Relaxed structures from a DFT study of the coincidence interface of Rh(111) with N-terminated WC-type TaN(0001)

They can include metastable forms and reference structures, such as a clean host or a free molecule. Learned potentials proposed many of the starting structures, and made any amorphous part.

A periodic cell (N52Rh96Ta39), relaxed in r2SCAN with the first 42 atoms held:
187
Lattice="10.7495 0 0 -5.3747 9.3093 0 -5.3747 3.1031 22.7178" pbc="T T T"
Rh 5.818 4.535 0.838
Rh -2.297 9.215 0.838
Rh 3.082 9.156 0.838
Rh -3.665 6.798 0.911
Rh 4.409 6.927 0.911
Rh -4.891 9.18 0.911
Rh -0.847 2.149 0.964
Rh 7.187 2.095 0.956
Rh 1.84 2.268 0.962
Rh 4.505 2.311 0.956
Rh -2.267 4.425 0.962
Rh 0.409 4.532 1.009
Rh 3.101 4.636 0.964
Rh -1.027 6.812 0.964
Rh 1.655 6.904 0.962
Rh 0.285 9.19 0.956
Ta 5.363 3.094 20.688
Ta -2.48 3.803 20.667
Ta 0.409 4.532 20.699
Ta 3.281 5.258 20.658
Ta -4.566 5.952 20.655
Ta -1.655 6.656 20.658
Ta 1.222 7.399 20.667
Ta -6.623 8.131 20.655
Ta -3.707 8.823 20.655
Ta -0.822 9.541 20.688
Ta -8.688 10.271 20.688
Ta -5.772 10.992 20.658
Ta -2.889 11.704 20.667
N -5.828 4.811 21.796
N -2.948 5.474 21.789
N 2.903 6.969 21.789
N -4.966 7.635 21.758
N -2.089 8.301 21.796
N -6.98 9.794 21.796
N -4.102 10.463 21.789
N -0.822 3.293 21.887
N 2.098 4.086 21.887
N -0.048 6.218 21.887
N 0.831 9.042 21.896
N -1.271 11.221 21.896
N -9.082 11.952 21.896
Rh 0.442 1.428 3.137
Rh 3.116 1.444 3.121
Rh 5.784 1.429 3.14
Rh 8.491 1.416 3.132
Rh 7.131 3.732 3.121
Rh 4.442 3.78 3.132
Rh -2.296 6.055 3.137
Rh 3.081 6.113 3.137
Rh 5.769 6.072 3.103
Rh -3.605 8.404 3.103
Rh -0.955 8.401 3.132
Rh 1.73 8.421 3.121
Rh 4.438 8.429 3.103
Rh -0.922 3.743 3.151
Rh 1.758 3.773 3.151
Rh 0.392 6.08 3.151
Rh -2.285 2.976 5.322
Rh 0.412 2.974 5.33
Rh 3.104 2.977 5.322
Rh 5.788 2.977 5.313
Rh -3.628 5.31 5.317
Rh -0.942 5.309 5.33
Rh 1.758 5.314 5.33
Rh 4.448 5.307 5.31
Rh -4.966 7.635 5.303
Rh -2.281 7.643 5.31
Rh 0.409 7.643 5.322
Rh 3.102 7.639 5.317
Rh -6.314 9.956 5.31
Rh -3.621 9.956 5.317
Rh -0.934 9.968 5.313
Rh 1.748 9.961 5.313
Rh -0.934 2.208 7.509
Rh 1.763 2.204 7.516
Rh 4.442 2.2 7.536
Rh 7.123 2.206 7.536
Rh -2.284 4.523 7.516
Rh 0.409 4.532 7.509
Rh 3.094 4.531 7.509
Rh 5.775 4.525 7.516
Rh -3.624 6.851 7.498
Rh -0.932 6.858 7.509
Rh 1.748 6.868 7.516
Rh 4.434 6.865 7.498
Rh -4.957 9.189 7.498
Rh -2.267 9.183 7.516
Rh 0.412 9.191 7.536
Rh 3.095 9.198 7.516
Rh -2.306 1.445 9.722
Rh 0.372 1.422 9.687
Rh 3.085 1.413 9.725
Rh 5.784 1.429 9.714
Rh 1.744 3.716 9.699
Rh 4.441 3.725 9.722
Rh -3.63 3.774 9.725
Rh -0.965 3.784 9.699
Rh -4.961 6.083 9.681
Rh -2.265 6.12 9.687
Rh 0.449 6.096 9.699
Rh 3.121 6.055 9.687
Rh -6.312 8.408 9.681
Rh -3.623 8.415 9.681
Rh -0.907 8.427 9.722
Rh 1.772 8.409 9.725
Rh -4.966 7.635 11.828
Rh 0.285 2.982 11.853
Rh 5.824 2.983 11.936
Rh 1.814 5.199 11.853
Rh 4.497 5.256 11.866
Rh -3.57 5.386 11.875
Rh -0.871 5.415 11.853
Rh 3.138 7.552 11.875
Rh -2.261 7.71 11.866
Rh -6.382 9.94 11.866
Rh 1.734 9.927 11.936
Rh -3.715 9.968 11.875
Rh -0.956 9.997 11.936
Rh 3.016 2.917 11.993
Rh -2.293 3.082 11.993
Rh 0.504 7.598 11.993
N 4.12 1.914 13.642
N 7.036 2.628 13.642
N 0.822 9.055 13.642
N -0.828 3.28 13.663
N 2.112 4.087 13.663
N 4.934 4.82 13.747
N -0.057 6.23 13.663
N -2.102 8.307 13.747
N -6.979 9.779 13.747
N -2.951 5.479 13.759
N 2.909 6.969 13.759
N -4.966 7.635 13.794
N -4.105 10.458 13.759
Ta 0.409 4.532 14.838
Ta 2.489 2.398 14.876
Ta 5.366 3.096 14.859
Ta -2.479 3.798 14.876
Ta 3.279 5.258 14.887
Ta -4.565 5.949 14.897
Ta -1.655 6.655 14.887
Ta 1.217 7.401 14.876
Ta -6.627 8.132 14.897
Ta -3.705 8.826 14.897
Ta -0.825 9.543 14.859
Ta 2.062 10.267 14.859
Ta -5.772 10.993 14.887
N -3.725 2.614 16.349
N 0.815 9.072 16.349
N -1.237 11.22 16.349
N -0.821 3.338 16.358
N 2.058 4.063 16.358
N 4.952 4.761 16.373
N -2.899 5.465 16.378
N -0.009 6.195 16.358
N 2.871 6.93 16.378
N -4.966 7.635 16.388
N -2.061 8.352 16.373
N -7.038 9.793 16.373
N -4.119 10.511 16.378
Ta 5.371 3.097 17.774
Ta -2.483 3.809 17.773
Ta 0.409 4.532 17.771
Ta 3.296 5.251 17.773
Ta -4.555 5.957 17.775
Ta -1.657 6.673 17.773
Ta 1.229 7.399 17.773
Ta -6.624 8.118 17.775
Ta -3.718 8.83 17.775
Ta -0.829 9.547 17.774
Ta -8.689 10.262 17.774
Ta -5.786 10.982 17.773
Ta -2.893 11.698 17.773
N -0.821 3.339 19.186
N 2.058 4.064 19.186
N 4.95 4.763 19.174
N -2.901 5.466 19.168
N -0.01 6.194 19.186
N 2.873 6.932 19.168
N -4.966 7.635 19.162
N -2.061 8.349 19.174
N 0.816 9.071 19.197
N -7.036 9.794 19.174
N -4.119 10.508 19.168
N -1.238 11.22 19.197
N -9.1 11.924 19.197

A periodic cell (N52Rh95Ta39), relaxed in r2SCAN with the first 42 atoms held:
186
Lattice="10.7495 0 0 -5.3747 9.3093 0 -5.3747 3.1031 22.7178" pbc="T T T"
Rh 5.819 4.534 0.838
Rh -2.296 9.214 0.838
Rh 3.083 9.156 0.838
Rh -3.663 6.798 0.911
Rh 4.41 6.927 0.911
Rh -4.89 9.18 0.911
Rh -0.845 2.148 0.964
Rh 7.188 2.095 0.956
Rh 1.842 2.267 0.962
Rh 4.507 2.311 0.956
Rh -2.266 4.424 0.962
Rh 0.41 4.532 1.009
Rh 3.103 4.636 0.964
Rh -1.026 6.811 0.964
Rh 1.656 6.903 0.962
Rh 0.286 9.19 0.956
Ta 5.364 3.093 20.688
Ta -2.479 3.802 20.667
Ta 0.41 4.532 20.699
Ta 3.282 5.258 20.658
Ta -4.564 5.951 20.655
Ta -1.654 6.655 20.658
Ta 1.223 7.398 20.667
Ta -6.622 8.13 20.655
Ta -3.706 8.823 20.655
Ta -0.821 9.541 20.688
Ta -8.687 10.27 20.688
Ta -5.771 10.991 20.658
Ta -2.888 11.704 20.667
N -5.826 4.811 21.796
N -2.947 5.473 21.789
N 2.905 6.968 21.789
N -4.964 7.635 21.758
N -2.087 8.3 21.796
N -6.979 9.793 21.796
N -4.101 10.463 21.789
N -0.821 3.292 21.887
N 2.099 4.085 21.887
N -0.047 6.218 21.887
N 0.832 9.041 21.896
N -1.27 11.221 21.896
N -9.081 11.952 21.896
Rh 8.486 1.442 3.136
Rh 0.437 1.455 3.143
Rh 3.111 1.471 3.129
Rh 5.78 1.454 3.142
Rh 4.439 3.805 3.132
Rh 7.125 3.758 3.124
Rh -2.302 6.085 3.145
Rh 3.076 6.137 3.139
Rh 5.766 6.102 3.112
Rh -3.612 8.434 3.117
Rh -0.962 8.427 3.137
Rh 1.726 8.444 3.122
Rh 4.434 8.454 3.108
Rh -0.928 3.769 3.154
Rh 1.754 3.798 3.153
Rh 0.387 6.104 3.153
Rh -2.295 3.022 5.329
Rh 0.401 3.023 5.336
Rh 3.096 3.026 5.327
Rh 5.779 3.022 5.318
Rh 4.437 5.349 5.318
Rh -3.637 5.353 5.327
Rh -0.951 5.353 5.333
Rh 1.749 5.356 5.342
Rh -4.981 7.678 5.323
Rh -2.287 7.687 5.328
Rh 0.401 7.685 5.325
Rh 3.09 7.682 5.319
Rh -6.325 10.003 5.317
Rh -3.631 10.011 5.335
Rh -0.941 10.013 5.319
Rh 1.739 10.004 5.317
Rh -0.947 2.271 7.52
Rh 1.748 2.274 7.524
Rh 4.425 2.267 7.545
Rh 7.109 2.268 7.544
Rh -2.296 4.587 7.53
Rh 0.398 4.596 7.526
Rh 3.074 4.597 7.531
Rh 5.758 4.589 7.531
Rh -3.643 6.916 7.51
Rh -0.947 6.917 7.514
Rh 1.733 6.923 7.527
Rh 4.417 6.924 7.509
Rh -2.282 9.246 7.523
Rh -4.974 9.258 7.511
Rh 0.397 9.252 7.539
Rh 3.079 9.256 7.524
Rh -2.315 1.52 9.725
Rh 0.359 1.526 9.705
Rh 3.058 1.516 9.734
Rh 5.762 1.506 9.722
Rh -3.651 3.845 9.731
Rh 4.398 3.808 9.748
Rh -0.976 3.876 9.724
Rh 3.08 6.127 9.738
Rh -4.988 6.152 9.699
Rh -2.284 6.198 9.698
Rh 0.424 6.172 9.73
Rh -6.325 8.481 9.69
Rh -3.64 8.501 9.685
Rh -0.925 8.511 9.725
Rh 1.763 8.476 9.726
Rh 1.717 3.849 9.768
Rh -4.977 7.715 11.826
Rh 0.278 3.125 11.903
Rh 5.792 3.062 11.938
Rh 4.469 5.335 11.896
Rh -3.587 5.461 11.888
Rh -0.885 5.528 11.874
Rh 3.116 7.634 11.868
Rh 0.486 7.727 11.944
Rh -2.279 7.805 11.85
Rh -6.379 10.025 11.88
Rh 1.726 10.019 11.932
Rh -3.724 10.076 11.857
Rh -2.315 3.141 11.985
Rh 2.907 3.117 11.996
Rh -1.004 10.125 11.958
N 7.046 2.601 13.634
N -0.023 6.166 13.64
N 0.834 9.025 13.636
N -0.82 3.253 13.663
N 2.118 3.979 13.67
N 4.962 4.781 13.732
N 2.915 6.908 13.705
N -6.981 9.755 13.744
N -1.224 11.176 13.681
N -2.931 5.455 13.754
N -4.952 7.617 13.788
N -2.095 8.282 13.756
N -4.094 10.42 13.771
Ta 0.431 4.492 14.812
Ta 3.292 5.214 14.845
Ta 1.235 7.361 14.842
Ta 2.507 2.355 14.879
Ta 5.388 3.068 14.869
Ta -2.471 3.771 14.875
Ta -4.553 5.923 14.896
Ta -1.633 6.62 14.87
Ta -6.627 8.091 14.879
Ta -3.7 8.79 14.909
Ta -0.808 9.506 14.862
Ta 2.07 10.237 14.859
Ta -5.765 10.957 14.887
N -3.716 2.594 16.349
N 0.004 6.17 16.344
N 0.826 9.046 16.344
N -0.814 3.313 16.353
N 2.071 4.037 16.352
N 4.964 4.741 16.366
N -2.887 5.444 16.373
N 2.881 6.902 16.356
N -4.962 7.612 16.384
N -2.051 8.325 16.374
N -7.034 9.768 16.369
N -4.117 10.484 16.382
N -1.222 11.197 16.36
Ta 5.378 3.081 17.775
Ta -2.475 3.793 17.772
Ta 0.417 4.514 17.764
Ta 3.304 5.233 17.761
Ta -4.548 5.941 17.772
Ta -1.648 6.654 17.768
Ta 1.238 7.379 17.76
Ta -6.62 8.099 17.767
Ta -3.712 8.812 17.775
Ta -0.821 9.528 17.774
Ta -8.682 10.244 17.772
Ta -5.781 10.963 17.772
Ta -2.886 11.681 17.774
N -0.815 3.329 19.184
N 2.063 4.055 19.182
N 4.953 4.754 19.172
N -2.895 5.456 19.167
N -0.003 6.183 19.182
N 2.877 6.919 19.162
N -4.963 7.624 19.16
N -2.056 8.336 19.174
N 0.821 9.058 19.194
N -7.031 9.781 19.172
N -4.115 10.497 19.168
N -1.233 11.209 19.198
N -9.094 11.914 19.197

A periodic cell (N52Rh95Ta39), relaxed in r2SCAN with the first 42 atoms held:
186
Lattice="10.7495 0 0 -5.3747 9.3093 0 -5.3747 3.1031 22.7178" pbc="T T T"
Rh 5.819 4.534 0.838
Rh -2.296 9.214 0.838
Rh 3.083 9.156 0.838
Rh -3.663 6.798 0.911
Rh 4.41 6.927 0.911
Rh -4.89 9.18 0.911
Rh -0.845 2.148 0.964
Rh 7.188 2.095 0.956
Rh 1.842 2.267 0.962
Rh 4.507 2.311 0.956
Rh -2.266 4.424 0.962
Rh 0.41 4.532 1.009
Rh 3.103 4.636 0.964
Rh -1.026 6.811 0.964
Rh 1.656 6.903 0.962
Rh 0.286 9.19 0.956
Ta 5.364 3.093 20.688
Ta -2.479 3.802 20.667
Ta 0.41 4.532 20.699
Ta 3.282 5.258 20.658
Ta -4.564 5.951 20.655
Ta -1.654 6.655 20.658
Ta 1.223 7.398 20.667
Ta -6.622 8.13 20.655
Ta -3.706 8.823 20.655
Ta -0.821 9.541 20.688
Ta -8.687 10.27 20.688
Ta -5.771 10.991 20.658
Ta -2.888 11.704 20.667
N -5.826 4.811 21.796
N -2.947 5.473 21.789
N 2.905 6.968 21.789
N -4.964 7.635 21.758
N -2.087 8.3 21.796
N -6.979 9.793 21.796
N -4.101 10.463 21.789
N -0.821 3.292 21.887
N 2.099 4.085 21.887
N -0.047 6.218 21.887
N 0.832 9.041 21.896
N -1.27 11.221 21.896
N -9.081 11.952 21.896
Rh 0.452 1.407 3.14
Rh 3.127 1.423 3.12
Rh 5.794 1.409 3.142
Rh 8.502 1.397 3.134
Rh 7.145 3.71 3.127
Rh 4.453 3.76 3.133
Rh -2.279 6.033 3.143
Rh 5.783 6.05 3.105
Rh 3.092 6.093 3.139
Rh -3.593 8.382 3.105
Rh -0.942 8.381 3.134
Rh 1.741 8.402 3.123
Rh 4.45 8.408 3.106
Rh -0.911 3.721 3.159
Rh 1.767 3.752 3.155
Rh 0.404 6.06 3.157
Rh -2.267 2.94 5.337
Rh 0.436 2.936 5.344
Rh 3.123 2.942 5.321
Rh 5.803 2.942 5.316
Rh -3.608 5.275 5.322
Rh -0.919 5.278 5.349
Rh 1.78 5.278 5.337
Rh 4.466 5.27 5.314
Rh -4.945 7.598 5.307
Rh -2.261 7.607 5.311
Rh 0.431 7.61 5.327
Rh 3.121 7.604 5.321
Rh -6.295 9.919 5.313
Rh -3.6 9.918 5.319
Rh -0.915 9.933 5.32
Rh 1.767 9.925 5.314
Rh 1.789 2.147 7.521
Rh 4.464 2.145 7.543
Rh -0.906 2.158 7.517
Rh 7.145 2.156 7.535
Rh -2.257 4.471 7.525
Rh 0.436 4.482 7.519
Rh 3.117 4.474 7.52
Rh 5.8 4.471 7.523
Rh -3.593 6.801 7.506
Rh -0.903 6.813 7.517
Rh 1.776 6.819 7.526
Rh 4.462 6.815 7.499
Rh -4.93 9.139 7.506
Rh -2.239 9.133 7.524
Rh 0.436 9.145 7.544
Rh 3.119 9.154 7.52
Rh 0.406 1.348 9.699
Rh -2.295 1.388 9.726
Rh 1.791 3.627 9.721
Rh 4.469 3.643 9.734
Rh -3.605 3.712 9.73
Rh -0.922 3.715 9.713
Rh -4.931 6.023 9.681
Rh 0.496 6.024 9.714
Rh 3.149 5.985 9.695
Rh -2.219 6.055 9.697
Rh -6.291 8.344 9.68
Rh -3.578 8.35 9.694
Rh -0.872 8.362 9.735
Rh 1.787 8.351 9.733
Rh 5.793 1.351 9.752
Rh -2.239 10.629 9.756
Rh -4.941 7.571 11.825
Rh 0.331 2.88 11.861
Rh 1.899 5.058 11.887
Rh 4.542 5.196 11.861
Rh -3.53 5.338 11.865
Rh -0.81 5.322 11.85
Rh 3.155 7.483 11.865
Rh -2.194 7.679 11.867
Rh -6.382 9.873 11.856
Rh -3.701 9.883 11.909
Rh 1.718 9.869 11.923
Rh 3.201 2.705 11.971
Rh 5.855 2.901 11.95
Rh -2.26 3.036 11.983
Rh 0.531 7.518 12.008
N 7.019 2.648 13.649
N 0.788 9.083 13.615
N 4.105 1.956 13.653
N -0.843 3.309 13.667
N 2.073 4.151 13.707
N -0.048 6.273 13.654
N -2.062 8.388 13.702
N -6.982 9.792 13.744
N -4.121 10.503 13.743
N 4.928 4.848 13.761
N -2.959 5.491 13.757
N 2.904 6.981 13.762
N -4.978 7.651 13.788
Ta 0.383 4.562 14.847
Ta -0.829 9.59 14.836
Ta 2.479 2.436 14.865
Ta 5.354 3.119 14.856
Ta -2.488 3.815 14.876
Ta 3.274 5.284 14.895
Ta -4.562 5.977 14.903
Ta -1.674 6.691 14.864
Ta 1.213 7.439 14.866
Ta -6.632 8.153 14.899
Ta -3.701 8.846 14.869
Ta 2.055 10.279 14.852
Ta -5.78 11.013 14.888
N -3.728 2.629 16.349
N -0.021 6.217 16.348
N 0.816 9.09 16.344
N -0.829 3.356 16.359
N 2.051 4.084 16.366
N 4.949 4.779 16.379
N -2.904 5.486 16.376
N 2.868 6.949 16.38
N -4.965 7.653 16.384
N -2.072 8.368 16.358
N -7.04 9.807 16.372
N -4.126 10.527 16.368
N -1.244 11.244 16.35
Ta 5.367 3.11 17.773
Ta -2.487 3.822 17.772
Ta 0.404 4.546 17.772
Ta 3.293 5.265 17.776
Ta -4.557 5.971 17.775
Ta -1.662 6.688 17.766
Ta 1.225 7.413 17.77
Ta -6.626 8.131 17.774
Ta -3.721 8.843 17.766
Ta -0.833 9.56 17.763
Ta -8.692 10.274 17.771
Ta -5.789 10.993 17.771
Ta -2.897 11.711 17.77
N -3.726 2.622 19.197
N -0.823 3.346 19.186
N 2.055 4.071 19.187
N 4.949 4.771 19.176
N -2.901 5.475 19.167
N -0.013 6.204 19.185
N 2.87 6.941 19.168
N -4.965 7.645 19.161
N -2.063 8.358 19.17
N 0.813 9.079 19.194
N -7.037 9.802 19.174
N -4.121 10.516 19.166
N -1.24 11.226 19.195

A periodic cell (N52Rh95Ta39), relaxed in r2SCAN with the first 42 atoms held:
186
Lattice="10.7495 0 0 -5.3747 9.3093 0 -5.3747 3.1031 22.7178" pbc="T T T"
Rh 5.819 4.534 0.838
Rh -2.296 9.214 0.838
Rh 3.083 9.156 0.838
Rh -3.663 6.798 0.911
Rh 4.41 6.927 0.911
Rh -4.89 9.18 0.911
Rh -0.845 2.148 0.964
Rh 7.188 2.095 0.956
Rh 1.842 2.267 0.962
Rh 4.507 2.311 0.956
Rh -2.266 4.424 0.962
Rh 0.41 4.532 1.009
Rh 3.103 4.636 0.964
Rh -1.026 6.811 0.964
Rh 1.656 6.903 0.962
Rh 0.286 9.19 0.956
Ta 5.364 3.093 20.688
Ta -2.479 3.802 20.667
Ta 0.41 4.532 20.699
Ta 3.282 5.258 20.658
Ta -4.564 5.951 20.655
Ta -1.654 6.655 20.658
Ta 1.223 7.398 20.667
Ta -6.622 8.13 20.655
Ta -3.706 8.823 20.655
Ta -0.821 9.541 20.688
Ta -8.687 10.27 20.688
Ta -5.771 10.991 20.658
Ta -2.888 11.704 20.667
N -5.826 4.811 21.796
N -2.947 5.473 21.789
N 2.905 6.968 21.789
N -4.964 7.635 21.758
N -2.087 8.3 21.796
N -6.979 9.793 21.796
N -4.101 10.463 21.789
N -0.821 3.292 21.887
N 2.099 4.085 21.887
N -0.047 6.218 21.887
N 0.832 9.041 21.896
N -1.27 11.221 21.896
N -9.081 11.952 21.896
Rh 0.432 1.435 3.145
Rh 5.776 1.436 3.14
Rh 8.483 1.423 3.136
Rh 3.106 1.451 3.126
Rh 7.122 3.738 3.122
Rh 4.432 3.785 3.134
Rh -2.305 6.062 3.137
Rh 3.073 6.118 3.138
Rh 5.761 6.08 3.105
Rh -3.615 8.413 3.106
Rh -0.964 8.408 3.129
Rh 1.722 8.427 3.122
Rh 4.429 8.437 3.109
Rh -0.93 3.749 3.155
Rh 1.748 3.779 3.156
Rh 0.384 6.086 3.151
Rh -2.304 2.992 5.327
Rh 0.392 2.992 5.348
Rh 3.089 2.989 5.327
Rh 5.773 2.99 5.316
Rh -3.642 5.322 5.32
Rh -0.958 5.324 5.333
Rh 1.743 5.325 5.331
Rh 4.434 5.318 5.315
Rh -4.981 7.649 5.308
Rh 3.086 7.65 5.316
Rh -2.296 7.654 5.307
Rh 0.393 7.655 5.326
Rh -6.336 9.972 5.326
Rh -3.635 9.97 5.328
Rh -0.948 9.979 5.313
Rh 1.73 9.973 5.314
Rh -0.96 2.23 7.52
Rh 1.738 2.225 7.525
Rh 4.421 2.213 7.541
Rh 7.099 2.219 7.542
Rh -2.305 4.545 7.528
Rh 3.075 4.548 7.515
Rh 5.756 4.54 7.524
Rh 0.389 4.556 7.524
Rh -3.647 6.873 7.498
Rh -0.952 6.876 7.511
Rh 1.727 6.883 7.513
Rh 4.412 6.884 7.504
Rh -4.985 9.212 7.505
Rh -2.292 9.202 7.513
Rh 0.388 9.2 7.54
Rh 3.067 9.212 7.521
Rh 3.055 1.434 9.725
Rh 5.76 1.424 9.729
Rh -2.343 1.458 9.73
Rh 0.33 1.457 9.702
Rh 1.711 3.743 9.713
Rh 4.419 3.736 9.725
Rh -3.655 3.791 9.732
Rh -0.995 3.824 9.728
Rh -4.983 6.101 9.686
Rh -2.272 6.15 9.7
Rh 0.426 6.131 9.728
Rh 3.09 6.078 9.692
Rh -6.347 8.433 9.686
Rh -3.656 8.442 9.679
Rh -0.93 8.441 9.731
Rh 1.724 8.411 9.753
Rh -5.004 7.658 11.827
Rh -2.305 7.764 11.839
Rh 5.798 2.968 11.942
Rh 0.236 3.054 11.881
Rh 1.794 5.233 11.863
Rh 4.478 5.261 11.874
Rh -3.569 5.406 11.871
Rh -0.828 5.624 11.918
Rh 3.086 7.561 11.868
Rh -6.44 9.962 11.867
Rh -3.757 10.009 11.865
Rh -1.009 10.016 11.937
Rh 2.987 2.951 11.967
Rh -2.341 3.079 11.976
Rh 1.63 9.816 11.962
N 7.041 2.626 13.643
N 4.141 1.896 13.65
N -0.819 3.274 13.671
N 2.118 4.07 13.668
N 4.952 4.814 13.741
N -2.923 5.464 13.742
N 0 6.193 13.681
N 2.892 6.959 13.739
N -2.079 8.305 13.733
N 0.864 9.065 13.666
N -4.954 7.632 13.79
N -6.988 9.778 13.753
N -4.096 10.456 13.759
Ta 0.421 4.515 14.845
Ta -0.807 9.537 14.847
Ta 2.508 2.388 14.876
Ta 5.378 3.094 14.862
Ta -2.473 3.789 14.875
Ta 3.293 5.254 14.88
Ta -4.546 5.94 14.892
Ta -1.634 6.643 14.854
Ta 1.221 7.397 14.855
Ta -6.616 8.117 14.887
Ta -3.691 8.817 14.894
Ta 2.067 10.264 14.862
Ta -5.758 10.978 14.884
N -1.228 11.213 16.35
N -3.72 2.613 16.354
N -0.814 3.328 16.36
N 2.07 4.055 16.357
N 4.963 4.758 16.37
N -2.887 5.46 16.371
N -0.003 6.186 16.357
N 2.887 6.92 16.369
N -4.955 7.628 16.382
N -2.053 8.343 16.366
N 0.822 9.067 16.352
N -7.027 9.781 16.374
N -4.109 10.501 16.376
Ta 5.377 3.093 17.774
Ta -2.476 3.804 17.772
Ta 0.416 4.527 17.772
Ta 3.305 5.247 17.77
Ta -4.546 5.953 17.771
Ta -1.65 6.667 17.766
Ta 1.237 7.393 17.765
Ta -6.616 8.112 17.771
Ta -3.71 8.824 17.771
Ta -0.822 9.541 17.771
Ta -8.683 10.256 17.774
Ta -5.779 10.974 17.772
Ta -2.886 11.692 17.772
N -0.816 3.335 19.186
N 2.063 4.06 19.186
N 4.955 4.761 19.174
N -2.895 5.463 19.166
N -0.005 6.192 19.184
N 2.877 6.929 19.166
N -4.96 7.632 19.16
N -2.057 8.345 19.172
N 0.82 9.066 19.195
N -7.03 9.79 19.173
N -4.115 10.504 19.167
N -1.234 11.216 19.197
N -9.095 11.921 19.197
